Relaxed structures from a DFT study of a vacancy of O next to a vacancy of Zr in HfZrO4 (Pc)

They can include metastable forms and reference structures, such as a clean host or a free molecule. Learned potentials proposed many of the starting structures, and made any amorphous part.

A periodic cell (Hf24O95Zr23, charge -2), relaxed in HSE06:
142
Lattice="-5.2703 -10.0914 5.0721 -5.2277 5.0457 -10.1443 5.2845 -5.0457 -10.1443" pbc="T T T"
Zr -0.128 -1.189 -17.732
O -1.332 -4.914 -16.522
O -1.374 0.182 -16.477
O -0.68 -2.204 -15.938
Hf -2.391 -1.196 -15.191
Hf -2.348 -6.225 -15.136
Hf 0.199 -3.931 -15.149
O -1.354 -4.683 -14.058
O -3.773 -0.175 -13.953
O -1.149 0.193 -13.95
O -3.856 -5.298 -13.938
O -1.883 -7.357 -13.532
O -4.567 -7.941 -13.388
O -4.515 -2.901 -13.406
O 0.719 -2.844 -13.408
O -1.921 -2.109 -13.335
Zr -2.736 -8.857 -12.678
Zr -5.383 -6.225 -12.68
Zr -2.688 -3.929 -12.679
Zr 2.467 -3.915 -12.667
Zr -0.122 -1.188 -12.651
Zr -2.74 1.169 -12.686
O -4.019 -10.286 -11.396
O -1.355 -9.884 -11.398
O -4.014 -5.22 -11.415
O 1.4 -5.175 -11.355
O 3.952 -4.849 -11.417
O -3.991 -0.173 -11.413
O -1.38 0.215 -11.396
O -1.433 -4.751 -11.296
O -3.317 -7.882 -10.88
O 1.9 -2.785 -10.895
O -5.951 -2.214 -10.865
O -3.321 2.198 -10.873
O -5.946 -7.231 -10.845
O -3.351 -2.814 -10.841
O -0.674 -2.159 -10.83
O -0.691 -7.232 -10.441
Hf -5.038 -8.924 -10.156
Hf 2.796 -6.179 -10.187
Hf 0.2 -3.955 -10.214
Hf -2.434 -11.273 -10.129
Hf 0.208 -8.899 -10.083
Hf -2.357 -6.202 -10.146
Hf -5.027 -3.882 -10.143
Hf -2.406 -1.183 -10.148
Hf -5.032 1.177 -10.137
O -3.796 -10.265 -8.872
O 1.423 -5.261 -8.854
O -3.801 -5.225 -8.873
O -6.429 -4.881 -8.893
O 4.056 -4.876 -8.89
O -3.799 -0.171 -8.893
O -6.423 0.171 -8.895
O -1.164 0.194 -8.865
O -1.184 -9.909 -8.846
O -1.176 -4.833 -8.81
O -1.893 -12.286 -8.351
O -7.155 -2.197 -8.357
O -4.529 2.199 -8.371
O -4.544 -7.932 -8.338
O -7.176 -7.223 -8.341
O 3.342 -7.238 -8.343
O -4.538 -2.9 -8.306
O 0.722 -2.874 -8.346
O -1.931 -2.155 -8.306
O 0.714 -7.977 -8.217
O -1.985 -7.155 -8.158
Zr -5.391 -6.256 -7.655
Zr -0.143 -11.279 -7.582
Zr -2.764 -8.901 -7.576
Zr 2.512 -8.925 -7.575
Zr -0.158 -6.255 -7.601
Zr -2.752 -3.868 -7.601
Zr 2.465 -3.877 -7.612
Zr -8.045 -3.846 -7.612
Zr -5.383 -1.175 -7.621
Zr -0.135 -1.207 -7.614
Zr -2.771 1.196 -7.592
O -6.646 -4.87 -6.362
O -4.017 -0.192 -6.374
O 1.237 -10.276 -6.324
O -4.031 -10.229 -6.322
O -1.396 -9.905 -6.314
O -9.26 -5.262 -6.342
O -4.029 -5.272 -6.336
O 1.222 -5.239 -6.327
O -1.41 -4.847 -6.279
O -1.388 0.205 -6.333
O -0.713 -12.269 -5.767
O 1.935 -7.914 -5.757
O -5.962 -7.225 -5.817
O -8.615 -2.858 -5.838
O -3.389 -2.856 -5.76
O 1.92 -2.862 -5.795
O -5.954 -2.22 -5.833
O -0.706 -2.197 -5.801
O -3.338 2.218 -5.837
O -3.325 -7.889 -5.738
O -0.709 -7.21 -5.708
Hf -5.134 -3.943 -5.223
Hf 0.204 -13.961 -5.071
Hf -2.46 -11.268 -5.059
Hf -5.073 -8.894 -5.062
Hf 0.204 -8.939 -5.065
Hf -7.697 -6.231 -5.062
Hf 0.189 -3.881 -5.074
Hf -2.462 -1.156 -5.092
Hf -2.424 -6.206 -5.026
O -3.706 -0.048 -3.925
O -3.831 -10.243 -3.794
O -1.216 -9.878 -3.79
O -9.06 -5.215 -3.817
O -6.385 -4.883 -3.833
O -3.82 -4.867 -3.777
O -1.133 -4.887 -3.762
O -1.141 0.125 -3.812
O -1.945 -12.258 -3.25
O -4.52 -7.824 -3.291
O -7.166 -7.216 -3.272
O 0.69 -2.871 -3.27
O -2.041 -2.188 -3.275
O -1.956 -7.164 -3.206
Zr -2.776 -8.907 -2.528
Zr -0.09 -6.282 -2.52
Zr -5.404 -6.194 -2.496
Zr -0.14 -1.179 -2.535
Zr -2.604 -3.884 -2.393
O -4.041 -10.278 -1.268
O -1.417 -9.911 -1.265
O -3.975 -5.258 -1.267
O -1.342 -4.908 -1.226
O -0.776 -2.253 -0.801
O -3.349 -7.928 -0.709
O -5.966 -7.225 -0.733
O -3.362 -2.878 -0.737
Hf -2.453 -11.268 -0.009
Hf -5.096 -8.929 0
Hf -2.455 -6.254 0.017
O -3.821 -10.269 1.258
O -3.817 -5.249 1.284
O -4.568 -7.917 1.795

A periodic cell (Hf24O95Zr23, charge -3, net moment 1 μB), relaxed in HSE06:
142
Lattice="-5.2703 -10.0914 5.0721 -5.2277 5.0457 -10.1443 5.2845 -5.0457 -10.1443" pbc="T T T"
Zr -0.108 -1.174 -17.768
O -1.368 -4.866 -16.484
O -1.331 0.146 -16.529
O -0.665 -2.214 -15.982
Hf 0.205 -3.892 -15.26
Hf -2.409 -6.221 -15.209
Hf -2.344 -1.176 -15.14
O -1.355 0.371 -14.062
O -3.785 -5.22 -13.959
O -1.124 -4.894 -13.961
O -3.856 -0.248 -13.94
O -1.925 -2.298 -13.528
O -4.528 -7.9 -13.438
O -1.888 -7.228 -13.418
O -4.579 -2.901 -13.381
Zr -2.765 -8.901 -12.666
Zr -5.397 -6.234 -12.663
Zr -0.114 -6.202 -12.659
Zr -2.732 -3.819 -12.68
Zr -2.697 1.124 -12.686
Zr 2.553 -3.865 -12.636
O -4.005 -10.293 -11.441
O -1.38 -9.889 -11.4
O 1.282 -5.268 -11.41
O -4.022 -5.234 -11.395
O 3.898 -4.881 -11.401
O -1.363 -4.843 -11.397
O -4.02 -0.17 -11.419
O -1.438 0.297 -11.307
O -3.329 -7.869 -10.913
O -5.945 -7.239 -10.854
O -0.687 -7.227 -10.866
O -3.315 -2.835 -10.874
O 1.951 -2.892 -10.844
O -5.946 -2.181 -10.843
O -3.351 2.228 -10.84
O -0.69 -2.163 -10.418
Hf 2.824 -6.224 -10.151
Hf -5.039 -3.87 -10.151
Hf -2.365 -1.148 -10.15
Hf -2.446 -11.246 -10.141
Hf -5.07 -8.971 -10.079
Hf 0.196 -8.921 -10.143
Hf -2.432 -6.222 -10.133
Hf 0.212 -3.843 -10.111
Hf -5.035 1.174 -10.148
O -3.68 -10.111 -8.997
O -1.117 -9.954 -8.88
O -3.801 -5.213 -8.873
O 1.459 -5.246 -8.868
O -1.186 -4.852 -8.853
O 4.078 -4.866 -8.905
O -6.426 -4.846 -8.877
O -3.809 -0.176 -8.882
O -6.426 0.175 -8.885
O -1.185 0.217 -8.823
O 3.355 -7.232 -8.364
O -1.986 -12.26 -8.329
O -4.557 -7.882 -8.331
O 0.715 -7.912 -8.343
O -1.899 -7.227 -8.345
O -7.197 -7.148 -8.263
O -4.552 -2.876 -8.329
O -7.177 -2.171 -8.332
O -4.533 2.161 -8.321
O 0.713 -2.932 -8.22
O -1.999 -2.099 -8.148
Zr -0.121 -11.267 -7.601
Zr -2.796 -8.95 -7.588
Zr 2.485 -8.886 -7.597
Zr -5.4 -6.23 -7.58
Zr -0.142 -6.224 -7.592
Zr -8.019 -3.87 -7.612
Zr -2.77 -3.853 -7.58
Zr 2.504 -3.876 -7.583
Zr -5.391 -1.183 -7.627
Zr -0.159 -1.21 -7.617
Zr -2.761 1.17 -7.605
O 1.253 -10.295 -6.337
O -3.87 -10.219 -6.287
O -1.32 -9.882 -6.345
O -9.277 -5.217 -6.347
O -4.036 -5.19 -6.324
O 1.235 -5.225 -6.328
O -1.401 -4.859 -6.318
O -6.66 -4.833 -6.321
O -4.024 -0.199 -6.342
O -1.395 0.196 -6.303
O -0.727 -12.295 -5.829
O 1.894 -7.893 -5.832
O -3.373 -7.831 -5.815
O -5.949 -7.205 -5.757
O -0.713 -7.22 -5.769
O 1.945 -2.873 -5.753
O -8.592 -2.848 -5.805
O -5.957 -2.182 -5.802
O -3.333 -2.861 -5.735
O -0.687 -2.177 -5.734
O -3.345 2.174 -5.749
Hf 0.187 -13.957 -5.082
Hf -2.474 -11.232 -5.118
Hf -5.075 -9.004 -5.147
Hf 0.199 -8.913 -5.071
Hf -7.687 -6.23 -5.072
Hf -2.458 -6.22 -5.062
Hf -5.082 -3.858 -5.054
Hf 0.203 -3.888 -5.062
Hf -2.427 -1.171 -5.06
O -3.852 -10.306 -3.788
O -1.22 -9.916 -3.816
O -9.08 -5.214 -3.826
O -3.834 -5.219 -3.796
O -6.444 -4.864 -3.793
O -1.215 -4.844 -3.793
O -3.797 -0.103 -3.817
O -1.162 0.168 -3.791
O -4.556 -7.928 -3.265
O -1.949 -7.214 -3.25
O 0.71 -2.889 -3.261
O -4.549 -2.845 -3.253
O -1.935 -12.27 -3.25
O -7.204 -7.201 -3.231
O -1.938 -2.157 -3.234
Zr -2.806 -8.926 -2.543
Zr -5.411 -6.255 -2.536
Zr -0.156 -6.227 -2.537
Zr -2.783 -3.864 -2.53
Zr -0.126 -1.212 -2.532
O -4.044 -10.288 -1.261
O -1.416 -9.904 -1.259
O -4.041 -5.239 -1.26
O -1.418 -4.865 -1.26
O -3.346 -7.909 -0.72
O -5.969 -7.237 -0.72
O -3.344 -2.876 -0.713
O -0.727 -2.2 -0.729
Hf -2.438 -11.284 0.022
Hf -5.084 -8.929 -0.007
Hf -2.454 -6.22 -0.001
O -3.828 -10.262 1.259
O -3.811 -5.215 1.266
O -4.577 -7.914 1.8

A periodic cell (Hf24O95Zr23, charge -4), relaxed in HSE06:
142
Lattice="-5.2703 -10.0914 5.0721 -5.2277 5.0457 -10.1443 5.2845 -5.0457 -10.1443" pbc="T T T"
Zr -0.109 -1.183 -17.759
O -1.41 -4.912 -16.512
O -1.333 0.146 -16.525
O -0.654 -2.214 -15.962
Hf -2.412 -6.219 -15.216
Hf 0.28 -3.827 -15.13
Hf -2.339 -1.18 -15.14
O -1.353 0.375 -14.061
O -3.796 -5.226 -13.957
O -1.153 -4.895 -13.975
O -3.855 -0.248 -13.94
O -1.943 -2.288 -13.517
O -4.534 -7.905 -13.437
O -1.887 -7.231 -13.417
O -4.583 -2.905 -13.379
Zr -2.765 -8.897 -12.667
Zr -5.394 -6.235 -12.666
Zr -0.105 -6.172 -12.672
Zr -2.731 -3.827 -12.688
Zr 2.465 -3.82 -12.682
Zr -2.701 1.128 -12.69
O -4.009 -10.29 -11.436
O -1.384 -9.888 -11.397
O 1.292 -5.296 -11.391
O -4.024 -5.23 -11.394
O 3.908 -4.895 -11.4
O -1.367 -4.845 -11.399
O -4.021 -0.173 -11.423
O -1.439 0.295 -11.313
O -3.332 -7.863 -10.916
O -5.943 -7.235 -10.851
O -0.686 -7.222 -10.855
O -3.308 -2.838 -10.868
O 1.959 -2.893 -10.839
O -5.944 -2.185 -10.849
O -3.343 2.219 -10.838
O -0.684 -2.145 -10.383
Hf 2.833 -6.212 -10.16
Hf -5.037 1.172 -10.155
Hf -2.446 -11.246 -10.121
Hf -5.07 -8.968 -10.079
Hf 0.2 -8.911 -10.144
Hf -2.428 -6.22 -10.136
Hf -5.037 -3.863 -10.144
Hf 0.217 -3.84 -10.135
Hf -2.368 -1.144 -10.15
O -3.67 -10.085 -8.996
O -1.109 -9.937 -8.875
O -3.803 -5.211 -8.872
O 1.458 -5.243 -8.868
O 4.076 -4.865 -8.897
O -6.427 -4.847 -8.879
O -1.186 -4.843 -8.86
O -3.815 -0.18 -8.882
O -6.423 0.178 -8.893
O -1.19 0.22 -8.831
O 3.357 -7.231 -8.354
O -1.962 -12.236 -8.319
O -4.56 -7.875 -8.327
O 0.712 -7.908 -8.339
O -1.905 -7.214 -8.34
O -7.198 -7.145 -8.264
O -4.557 -2.871 -8.321
O -7.173 -2.178 -8.339
O -4.531 2.169 -8.34
O 0.719 -2.934 -8.223
O -2.008 -2.091 -8.136
Zr -0.12 -11.269 -7.601
Zr -2.79 -8.94 -7.583
Zr 2.495 -8.894 -7.59
Zr -5.403 -6.226 -7.579
Zr -0.139 -6.215 -7.601
Zr -8.019 -3.868 -7.613
Zr 2.503 -3.878 -7.585
Zr -2.777 -3.85 -7.58
Zr -5.394 -1.159 -7.6
Zr -0.158 -1.214 -7.631
Zr -2.771 1.164 -7.607
O -9.271 -5.228 -6.351
O 1.233 -10.288 -6.33
O -3.871 -10.217 -6.288
O -1.327 -9.878 -6.342
O -4.037 -5.194 -6.321
O 1.234 -5.224 -6.327
O -1.402 -4.858 -6.323
O -6.66 -4.836 -6.319
O -4.02 -0.181 -6.331
O -1.382 0.2 -6.318
O -0.718 -12.284 -5.811
O 1.896 -7.893 -5.822
O -3.374 -7.831 -5.808
O -5.95 -7.207 -5.758
O -0.714 -7.219 -5.774
O -8.597 -2.853 -5.813
O -5.956 -2.194 -5.794
O -3.313 2.181 -5.773
O -3.332 -2.873 -5.732
O 1.952 -2.876 -5.749
O -0.672 -2.184 -5.75
Hf 0.175 -13.969 -5.095
Hf -2.473 -11.233 -5.119
Hf -5.078 -9.005 -5.149
Hf 0.195 -8.911 -5.072
Hf -7.69 -6.232 -5.07
Hf -2.456 -6.216 -5.065
Hf 0.204 -3.884 -5.058
Hf -2.423 -1.174 -5.081
Hf -5.081 -3.859 -5.041
O -3.853 -10.305 -3.792
O -1.223 -9.915 -3.816
O -9.083 -5.215 -3.826
O -3.831 -5.228 -3.793
O -6.448 -4.871 -3.792
O -1.212 -4.853 -3.799
O -3.787 -0.236 -3.824
O -1.177 0.172 -3.807
O -4.56 -7.931 -3.259
O -1.949 -7.219 -3.255
O 0.715 -2.885 -3.26
O -1.918 -2.184 -3.255
O -1.938 -12.266 -3.244
O -7.202 -7.204 -3.231
O -4.56 -2.869 -3.228
Zr -2.807 -8.927 -2.543
Zr -5.415 -6.257 -2.528
Zr -0.157 -6.229 -2.541
Zr -2.787 -3.859 -2.528
Zr -0.149 -1.195 -2.537
O -4.041 -10.294 -1.266
O -1.416 -9.904 -1.259
O -4.042 -5.244 -1.255
O -1.419 -4.875 -1.267
O -3.342 -7.913 -0.722
O -5.959 -7.23 -0.708
O -3.332 -2.886 -0.705
O -0.729 -2.216 -0.742
Hf -2.439 -11.282 0.02
Hf -5.087 -8.933 -0.01
Hf -2.453 -6.222 0.002
O -3.833 -10.26 1.255
O -3.807 -5.218 1.272
O -4.575 -7.916 1.799

A periodic cell (Hf24O95Zr23, charge -2), relaxed in DD-r2SCAN (20.5% exact exchange):
142
Lattice="-5.2573 -10.0683 5.0593 -5.2122 5.0342 -10.1186 5.2723 -5.0342 -10.1186" pbc="T T T"
Zr -0.122 -1.181 -17.69
O -1.317 -4.896 -16.48
O -1.359 0.189 -16.438
O -0.672 -2.192 -15.888
O -3.277 -2.866 -15.846
Hf -2.385 -1.189 -15.157
Hf -2.34 -6.207 -15.098
Hf 0.201 -3.922 -15.114
O -1.352 -4.663 -14.028
O -3.85 -5.289 -13.908
O -3.772 -0.181 -13.924
O -1.153 0.202 -13.921
O -1.882 -7.317 -13.478
O -4.513 -2.905 -13.362
O 0.711 -2.846 -13.366
O -4.56 -7.932 -13.343
O -1.924 -2.092 -13.294
Zr -2.732 1.166 -12.658
Zr -2.725 -8.835 -12.649
Zr -5.367 -6.207 -12.65
Zr -2.68 -3.917 -12.648
Zr 2.461 -3.908 -12.639
Zr -0.12 -1.183 -12.622
O -3.996 -10.261 -11.369
O -1.338 -9.846 -11.368
O -3.998 -5.21 -11.387
O 3.947 -4.833 -11.389
O -3.973 -0.175 -11.387
O -1.367 0.219 -11.369
O 1.398 -5.17 -11.333
O -1.422 -4.744 -11.275
O 1.9 -2.786 -10.854
O -3.298 -7.867 -10.837
O -5.924 -7.208 -10.803
O -3.339 -2.812 -10.8
O -5.932 -2.203 -10.827
O -0.67 -2.152 -10.792
O -3.308 2.19 -10.835
O -0.671 -7.192 -10.366
Hf 2.789 -6.163 -10.163
Hf 0.199 -3.95 -10.193
Hf -2.427 -11.241 -10.105
Hf -5.024 -8.903 -10.132
Hf 0.207 -8.878 -10.053
Hf -2.355 -6.18 -10.121
Hf -5.017 -3.875 -10.12
Hf -2.4 -1.177 -10.125
Hf -5.019 1.173 -10.114
O -3.795 -10.248 -8.853
O -3.8 -5.22 -8.857
O -6.422 -4.859 -8.873
O 4.037 -4.856 -8.873
O -3.797 -0.177 -8.876
O -6.415 0.18 -8.877
O -1.19 -9.877 -8.827
O 1.411 -5.255 -8.84
O -1.184 -4.808 -8.795
O -1.17 0.203 -8.847
O -1.895 -12.246 -8.323
O -4.543 -7.925 -8.306
O -7.165 -7.194 -8.311
O 3.326 -7.209 -8.313
O -4.536 -2.904 -8.276
O 0.712 -2.877 -8.316
O -7.144 -2.178 -8.328
O -1.935 -2.136 -8.275
O -4.524 2.185 -8.344
O 0.704 -7.975 -8.173
O -1.996 -7.122 -8.12
Zr -0.141 -11.25 -7.563
Zr -2.756 -8.88 -7.558
Zr 2.508 -8.905 -7.555
Zr -5.377 -6.238 -7.637
Zr -0.16 -6.239 -7.592
Zr -2.744 -3.859 -7.584
Zr 2.459 -3.87 -7.596
Zr -8.022 -3.838 -7.595
Zr -5.368 -1.17 -7.605
Zr -0.134 -1.201 -7.597
Zr -2.763 1.194 -7.576
O -3.998 -0.194 -6.362
O 1.245 -10.258 -6.307
O -4.012 -10.211 -6.306
O -1.384 -9.878 -6.299
O -9.229 -5.252 -6.328
O -4.011 -5.261 -6.319
O 1.227 -5.232 -6.316
O -6.623 -4.857 -6.349
O -1.397 -4.832 -6.268
O -1.378 0.21 -6.318
O -5.943 -7.202 -5.789
O -8.586 -2.856 -5.808
O 1.918 -2.858 -5.771
O -5.938 -2.211 -5.811
O -0.701 -2.187 -5.775
O -3.327 2.212 -5.813
O -0.708 -12.235 -5.74
O -3.313 -7.876 -5.709
O -0.704 -7.189 -5.682
O -3.376 -2.851 -5.735
Hf -5.12 -3.931 -5.211
Hf 0.202 -13.93 -5.06
Hf -5.062 -8.875 -5.051
Hf 0.203 -8.919 -5.055
Hf -7.679 -6.213 -5.052
Hf 0.189 -3.874 -5.065
Hf -2.457 -1.149 -5.08
Hf -2.455 -11.239 -5.048
Hf -2.418 -6.188 -5.018
O -3.705 -0.054 -3.919
O -3.83 -10.226 -3.789
O -1.222 -9.847 -3.786
O -9.047 -5.21 -3.811
O -6.381 -4.855 -3.827
O -3.821 -4.865 -3.767
O -1.14 -4.865 -3.759
O -1.147 0.135 -3.806
O -4.519 -7.817 -3.272
O -7.155 -7.182 -3.253
O 0.681 -2.874 -3.255
O -2.04 -2.17 -3.259
O -1.948 -12.218 -3.232
O -1.962 -7.133 -3.189
Zr -2.77 -8.885 -2.524
Zr -0.092 -6.263 -2.518
Zr -5.388 -6.172 -2.494
Zr -0.141 -1.173 -2.533
Zr -2.599 -3.873 -2.39
O -4.025 -10.256 -1.266
O -1.408 -9.883 -1.262
O -3.958 -5.247 -1.263
O -1.333 -4.892 -1.227
O -0.773 -2.243 -0.79
O -3.339 -7.912 -0.696
O -5.948 -7.199 -0.721
O -3.352 -2.876 -0.72
Hf -2.45 -11.238 -0.011
Hf -5.085 -8.907 -0.002
Hf -2.451 -6.235 0.014
O -3.821 -10.25 1.25
O -3.818 -5.241 1.276
O -4.566 -7.908 1.801

A periodic cell (Hf24O95Zr23, charge -3, net moment 1 μB), relaxed in DD-r2SCAN (20.5% exact exchange):
142
Lattice="-5.2573 -10.0683 5.0593 -5.2122 5.0342 -10.1186 5.2723 -5.0342 -10.1186" pbc="T T T"
Zr -0.102 -1.172 -17.728
O -1.312 0.148 -16.486
O -1.352 -4.854 -16.443
O -0.657 -2.209 -15.934
Hf -2.4 -6.206 -15.173
Hf 0.21 -3.884 -15.22
Hf -2.332 -1.173 -15.102
O -1.349 0.376 -14.031
O -3.779 -5.217 -13.927
O -1.127 -4.871 -13.926
O -3.848 -0.254 -13.91
O -1.922 -2.272 -13.474
O -4.519 -7.894 -13.398
O -1.887 -7.199 -13.373
O -4.569 -2.906 -13.336
Zr -2.719 -3.812 -12.65
Zr -2.686 1.121 -12.656
Zr -2.753 -8.883 -12.638
Zr -5.375 -6.218 -12.634
Zr -0.109 -6.188 -12.63
Zr 2.545 -3.856 -12.613
O -3.981 -10.275 -11.417
O -1.364 -9.862 -11.373
O 1.287 -5.256 -11.384
O -3.997 -5.224 -11.368
O 3.897 -4.866 -11.377
O -1.345 -4.821 -11.365
O -4.001 -0.174 -11.391
O -1.424 0.29 -11.287
O -3.314 -7.855 -10.877
O -5.922 -7.218 -10.817
O -0.678 -7.204 -10.826
O 1.953 -2.892 -10.803
O -3.293 -2.834 -10.829
O -5.921 -2.172 -10.802
O -3.334 2.216 -10.799
O -0.666 -2.137 -10.339
Hf -2.434 -11.218 -10.119
Hf -5.052 -8.954 -10.057
Hf 0.199 -8.901 -10.119
Hf -2.423 -6.205 -10.109
Hf 2.82 -6.206 -10.129
Hf -5.023 -3.864 -10.126
Hf 0.214 -3.835 -10.079
Hf -2.36 -1.14 -10.125
Hf -5.022 1.168 -10.125
O -3.673 -10.097 -8.979
O -1.118 -9.922 -8.862
O -3.797 -5.211 -8.854
O 1.449 -5.241 -8.852
O -6.415 -4.829 -8.861
O 4.062 -4.848 -8.888
O -3.805 -0.184 -8.865
O -6.415 0.182 -8.865
O -1.19 -4.833 -8.832
O -1.191 0.228 -8.809
O -1.979 -12.22 -8.299
O -4.548 -7.875 -8.302
O 0.71 -7.905 -8.312
O -1.898 -7.201 -8.316
O 3.34 -7.205 -8.337
O -4.547 -2.883 -8.297
O -7.162 -2.156 -8.301
O -4.526 2.144 -8.292
O -7.184 -7.122 -8.235
O 0.707 -2.946 -8.176
O -2.007 -2.08 -8.109
Zr -0.117 -11.241 -7.586
Zr -2.785 -8.934 -7.574
Zr 2.485 -8.868 -7.58
Zr -5.382 -6.216 -7.565
Zr -0.137 -6.209 -7.573
Zr -7.994 -3.864 -7.598
Zr 2.504 -3.87 -7.563
Zr -2.76 -3.847 -7.561
Zr -5.373 -1.179 -7.609
Zr -0.157 -1.209 -7.609
Zr -2.749 1.167 -7.588
O 1.26 -10.276 -6.322
O -3.856 -10.204 -6.278
O -1.308 -9.857 -6.331
O -9.242 -5.211 -6.335
O -4.014 -5.185 -6.309
O 1.247 -5.222 -6.311
O -6.63 -4.82 -6.308
O -1.385 -4.846 -6.303
O -4.002 -0.202 -6.327
O -1.378 0.197 -6.292
O -0.718 -12.263 -5.803
O 1.897 -7.881 -5.802
O -3.357 -7.823 -5.787
O -8.563 -2.847 -5.78
O -5.935 -2.174 -5.774
O -5.929 -7.189 -5.733
O -0.705 -7.201 -5.742
O -3.318 -2.862 -5.706
O 1.948 -2.873 -5.723
O -0.678 -2.169 -5.708
O -3.328 2.164 -5.721
Hf 0.188 -13.928 -5.073
Hf -2.465 -11.208 -5.107
Hf -5.06 -8.989 -5.139
Hf 0.201 -8.896 -5.059
Hf -7.665 -6.214 -5.063
Hf -2.45 -6.206 -5.051
Hf 0.206 -3.882 -5.052
Hf -2.417 -1.168 -5.053
Hf -5.067 -3.854 -5.043
O -3.848 -10.291 -3.787
O -1.222 -9.888 -3.812
O -9.063 -5.211 -3.823
O -3.829 -5.216 -3.791
O -6.435 -4.846 -3.789
O -1.217 -4.827 -3.789
O -3.796 -0.117 -3.811
O -1.168 0.177 -3.789
O -1.935 -12.232 -3.232
O -4.55 -7.921 -3.249
O -7.192 -7.173 -3.213
O -1.949 -7.188 -3.232
O -4.545 -2.853 -3.234
O 0.7 -2.894 -3.242
O -1.94 -2.141 -3.219
Zr -2.796 -8.909 -2.541
Zr -5.393 -6.24 -2.532
Zr -0.153 -6.212 -2.533
Zr -2.773 -3.856 -2.527
Zr -0.125 -1.207 -2.531
O -4.022 -10.272 -1.264
O -1.401 -9.877 -1.259
O -4.021 -5.231 -1.258
O -1.406 -4.85 -1.258
O -3.33 -7.897 -0.708
O -5.946 -7.217 -0.708
O -3.331 -2.872 -0.702
O -0.72 -2.19 -0.717
Hf -2.431 -11.257 0.017
Hf -5.069 -8.913 -0.012
Hf -2.447 -6.205 -0.003
O -3.827 -10.248 1.248
O -3.807 -5.211 1.259
O -4.569 -7.908 1.802

A periodic cell (Hf24O95Zr23, charge -4), relaxed in DD-r2SCAN (20.5% exact exchange):
142
Lattice="-5.2573 -10.0683 5.0593 -5.2122 5.0342 -10.1186 5.2723 -5.0342 -10.1186" pbc="T T T"
Zr -0.1 -1.175 -17.72
O -1.374 -4.879 -16.46
O -1.312 0.153 -16.485
O -0.649 -2.204 -15.918
Hf -2.401 -6.201 -15.178
Hf 0.259 -3.845 -15.149
Hf -2.33 -1.172 -15.103
O -1.349 0.382 -14.032
O -3.792 -5.223 -13.927
O -1.164 -4.863 -13.945
O -3.848 -0.251 -13.911
O -1.947 -2.252 -13.46
O -4.523 -7.898 -13.395
O -1.883 -7.197 -13.375
O -4.574 -2.911 -13.333
Zr -2.717 -3.815 -12.66
Zr -2.69 1.126 -12.66
Zr -2.749 -8.876 -12.64
Zr -5.371 -6.218 -12.636
Zr -0.097 -6.139 -12.64
Zr 2.447 -3.822 -12.626
O -3.983 -10.271 -11.413
O -1.367 -9.864 -11.371
O -3.996 -5.219 -11.367
O 3.909 -4.872 -11.379
O -1.35 -4.827 -11.368
O -4 -0.176 -11.397
O 1.318 -5.327 -11.347
O -1.421 0.289 -11.295
O -3.315 -7.85 -10.879
O -5.916 -7.211 -10.809
O -0.677 -7.203 -10.816
O 1.976 -2.902 -10.756
O -3.285 -2.836 -10.824
O -5.919 -2.174 -10.806
O -3.325 2.207 -10.796
O -0.657 -2.119 -10.305
Hf -2.434 -11.22 -10.102
Hf -5.051 -8.949 -10.058
Hf 0.204 -8.892 -10.121
Hf -2.416 -6.205 -10.111
Hf 2.833 -6.201 -10.133
Hf -5.02 -3.86 -10.124
Hf 0.225 -3.833 -10.115
Hf -2.36 -1.137 -10.128
Hf -5.022 1.167 -10.133
O -3.667 -10.076 -8.979
O -1.113 -9.908 -8.858
O -3.798 -5.209 -8.854
O -6.414 -4.828 -8.862
O 4.063 -4.847 -8.882
O -3.809 -0.187 -8.871
O -6.414 0.184 -8.873
O 1.448 -5.24 -8.846
O -1.188 -4.824 -8.843
O -1.195 0.233 -8.819
O -1.972 -12.193 -8.282
O -4.548 -7.87 -8.297
O 0.708 -7.904 -8.305
O -1.901 -7.19 -8.309
O 3.345 -7.204 -8.32
O -4.551 -2.88 -8.292
O -7.16 -2.159 -8.306
O -4.525 2.15 -8.307
O -7.183 -7.118 -8.234
O 0.71 -2.948 -8.174
O -2.018 -2.071 -8.101
Zr -0.123 -11.246 -7.587
Zr -2.779 -8.928 -7.571
Zr 2.489 -8.874 -7.576
Zr -5.382 -6.21 -7.564
Zr -0.133 -6.198 -7.583
Zr -7.994 -3.862 -7.597
Zr 2.5 -3.87 -7.568
Zr -2.762 -3.844 -7.563
Zr -5.375 -1.163 -7.594
Zr -0.157 -1.216 -7.625
Zr -2.755 1.163 -7.596
O 1.25 -10.27 -6.319
O -3.852 -10.206 -6.279
O -1.309 -9.851 -6.328
O -9.234 -5.221 -6.338
O -4.013 -5.186 -6.306
O 1.248 -5.221 -6.309
O -6.628 -4.82 -6.306
O -1.385 -4.844 -6.309
O -3.995 -0.19 -6.328
O -1.369 0.201 -6.31
O -0.704 -12.247 -5.782
O 1.901 -7.883 -5.792
O -3.355 -7.824 -5.781
O -8.564 -2.852 -5.785
O -5.933 -2.179 -5.771
O -5.927 -7.189 -5.734
O -0.703 -7.197 -5.743
O -3.316 -2.87 -5.704
O 1.956 -2.877 -5.718
O -0.668 -2.175 -5.725
O -3.305 2.17 -5.748
Hf 0.179 -13.937 -5.086
Hf -2.459 -11.206 -5.102
Hf -5.06 -8.991 -5.143
Hf 0.198 -8.894 -5.062
Hf -7.665 -6.214 -5.063
Hf -2.447 -6.202 -5.053
Hf -2.412 -1.166 -5.069
Hf 0.207 -3.877 -5.05
Hf -5.063 -3.847 -5.029
O -3.848 -10.287 -3.79
O -1.225 -9.884 -3.811
O -9.063 -5.21 -3.824
O -3.828 -5.222 -3.788
O -6.436 -4.849 -3.788
O -1.215 -4.833 -3.794
O -3.799 -0.224 -3.827
O -1.178 0.167 -3.813
O -1.935 -12.223 -3.217
O -4.553 -7.923 -3.244
O -7.19 -7.173 -3.215
O -1.95 -7.191 -3.234
O -4.552 -2.866 -3.21
O 0.704 -2.889 -3.243
O -1.924 -2.164 -3.235
Zr -2.797 -8.909 -2.539
Zr -5.396 -6.24 -2.527
Zr -0.154 -6.213 -2.537
Zr -2.779 -3.849 -2.523
Zr -0.145 -1.188 -2.538
O -4.02 -10.278 -1.268
O -1.4 -9.875 -1.258
O -4.023 -5.24 -1.255
O -1.404 -4.861 -1.265
O -3.327 -7.901 -0.707
O -5.94 -7.213 -0.697
O -3.308 -2.899 -0.679
O -0.718 -2.201 -0.728
Hf -2.431 -11.255 0.015
Hf -5.075 -8.92 -0.014
Hf -2.448 -6.205 -0.003
O -3.827 -10.245 1.245
O -3.806 -5.217 1.263
O -4.571 -7.913 1.804
